Relaxed crystal structures

K3VO3S (P21/m), relaxed in r2SCAN+rVV10:
{"group": "P2_1/m", "cell": {"a": 6.448, "b": 5.825, "c": 8.732, "beta": 102.61}, "sites": [["K", "2e", 0.1801, 0.25, 0.0327], ["K", "2e", 0.2443, 0.25, 0.5066], ["K", "2e", 0.7075, 0.25, 0.2223], ["V", "2e", 0.8035, 0.25, 0.7063], ["O", "2e", 0.6847, 0.25, 0.514], ["O", "4f", 0.0428, 0.5147, 0.2479], ["S", "2e", 0.5585, 0.25, 0.8516]]}

SO2 (P41212), relaxed in r2SCAN+rVV10:
{"group": "P4_12_12", "cell": {"a": 4.179, "c": 11.79}, "sites": [["S", "4a", 0.0314, 0.0314, 0], ["O", "8b", 0.0087, 0.311, 0.0715]]}

S2O5 (P-1), relaxed in r2SCAN+rVV10:
{"group": "P-1", "cell": {"a": 5.987, "b": 4.04, "c": 8.185, "alpha": 90.73, "beta": 103.6, "gamma": 90.26}, "sites": [["S", "2i", 0.1684, 0.9939, 0.3129], ["S", "2i", 0.8003, 0.4877, 0.2226], ["O", "2i", 0.9705, 0.2467, 0.3578], ["O", "2i", -0.0206, 0.7286, 0.1723], ["O", "2i", 0.2815, 0.1573, 0.2014], ["O", "2i", 0.6729, 0.6519, 0.3252], ["O", "2i", 0.7004, 0.3004, 0.0771]]}

S4O11 (P1), relaxed in r2SCAN+rVV10:
{"group": "P1", "cell": {"a": 5.998, "b": 4.036, "c": 8.724, "alpha": 90.84, "beta": 109.52, "gamma": 90.79}, "sites": [["S", "1a", 0.178, 0.99, 0.312], ["S", "1a", 0.7999, 0.4795, 0.2146], ["O", "1a", 0.9836, 0.2431, 0.349], ["O", "1a", 0.9781, 0.7218, 0.1709], ["O", "1a", 0.2844, 0.1528, 0.2092], ["O", "1a", 0.6804, 0.6488, 0.3064], ["O", "1a", 0.6869, 0.2889, 0.0719], ["S", "1a", 0.7948, 0.0009, 0.7117], ["S", "1a", 0.1592, 0.5132, 0.796], ["O", "1a", -0.0229, 0.7554, 0.6652], ["O", "1a", 0.9765, 0.2596, 0.8395], ["O", "1a", 0.6831, 0.8289, 0.806], ["O", "1a", 0.2734, 0.3445, 0.7013], ["O", "1a", 0.678, 0.1634, 0.5654], ["O", "1a", 0.2692, 0.692, 0.9419]]}

S3O8 (Cm), relaxed in r2SCAN+rVV10:
{"group": "Cm", "cell": {"a": 7.486, "b": 10.867, "c": 4.806, "beta": 123.54}, "sites": [["S", "2a", 0.295, 0, 0.2007], ["S", "4b", 0.8861, 0.1307, 0.8802], ["O", "2a", 0.3258, 0, 0.5216], ["O", "4b", 0.1238, 0.1168, 0.9659], ["O", "2a", 0.7878, 0, 0.6834], ["O", "4b", 0.8866, 0.1308, 0.1745], ["O", "4b", 0.7828, 0.2211, 0.6292]]}

S3O8 (P1), relaxed in r2SCAN+rVV10:
{"group": "P1", "cell": {"a": 6.219, "b": 6.443, "c": 5.179, "alpha": 106.09, "beta": 57.52, "gamma": 81.89}, "sites": [["S", "1a", 0.321, 0.9857, 0.9722], ["S", "1a", 0.7721, 0.1893, 0.1709], ["S", "1a", 0.0179, 0.697, 0.8989], ["O", "1a", 0.2222, 0.9933, 0.2963], ["O", "1a", 0.076, 0.1821, 1.0103], ["O", "1a", 0.2957, 0.7454, 0.7547], ["O", "1a", 0.8369, -0.0738, 0.931], ["O", "1a", 0.6367, 0.2155, 0.508], ["O", "1a", 0.9015, 0.7063, 0.2255], ["O", "1a", 0.6623, 0.3297, 0.0738], ["O", "1a", 0.0615, 0.5129, 0.6326]]}

S3O8 (P1), relaxed in r2SCAN:
{"group": "P1", "cell": {"a": 6.379, "b": 6.734, "c": 5.456, "alpha": 109.35, "beta": 56.39, "gamma": 86.01}, "sites": [["S", "1a", 0.315, 0.986, 0.973], ["S", "1a", 0.7822, 0.1663, 0.1741], ["S", "1a", 0.0126, 0.6949, 0.9015], ["O", "1a", 0.2164, 1.0007, 0.2874], ["O", "1a", 0.0805, 0.1656, 0.012], ["O", "1a", 0.2858, 0.748, 0.7615], ["O", "1a", 0.8398, 0.9096, 0.9394], ["O", "1a", 0.6513, 0.1963, 0.5005], ["O", "1a", 0.8976, 0.7065, 0.2164], ["O", "1a", 0.6768, 0.2946, 0.0857], ["O", "1a", 0.0541, 0.5132, 0.64]]}

S3O8 (P1), relaxed in r2SCAN+rVV10:
{"group": "P1", "cell": {"a": 8.977, "b": 4.022, "c": 4.599, "alpha": 91.5, "beta": 86.88, "gamma": 102.92}, "sites": [["S", "1a", 0.1205, 0.0468, 0.947], ["S", "1a", 0.8851, 0.4313, -0.0117], ["S", "1a", 0.5167, 0.8508, 0.3577], ["O", "1a", 0.0047, 0.2442, 0.1345], ["O", "1a", -0.0025, 0.7307, 0.8003], ["O", "1a", 0.1873, 0.2491, 0.7092], ["O", "1a", 0.1959, 0.9138, 0.1613], ["O", "1a", 0.8173, 0.5779, 0.2282], ["O", "1a", 0.8044, 0.2126, 0.7771], ["O", "1a", 0.4556, 0.5334, 0.2097], ["O", "1a", 0.4494, 0.9129, 0.6393]]}

S3O8 (P1), relaxed in r2SCAN+rVV10:
{"group": "P1", "cell": {"a": 6.266, "b": 6.732, "c": 4.964, "alpha": 97.04, "beta": 77.8, "gamma": 62.14}, "sites": [["S", "1a", 0.389, 0.3297, 0.9711], ["S", "1a", 0.0516, 0.1725, 0.1756], ["S", "1a", 0.9482, 0.8006, 0.1712], ["O", "1a", 0.1288, -0.0908, 0.0465], ["O", "1a", 0.2767, 0.1509, 0.9222], ["O", "1a", 0.1019, 0.5697, 0.9374], ["O", "1a", 0.5674, 0.2681, 0.7015], ["O", "1a", 0.8152, 0.3288, 0.1443], ["O", "1a", 0.1054, 0.196, 0.4368], ["O", "1a", 0.7087, 0.9329, 0.1309], ["O", "1a", -0.0237, 0.7675, 0.441]]}
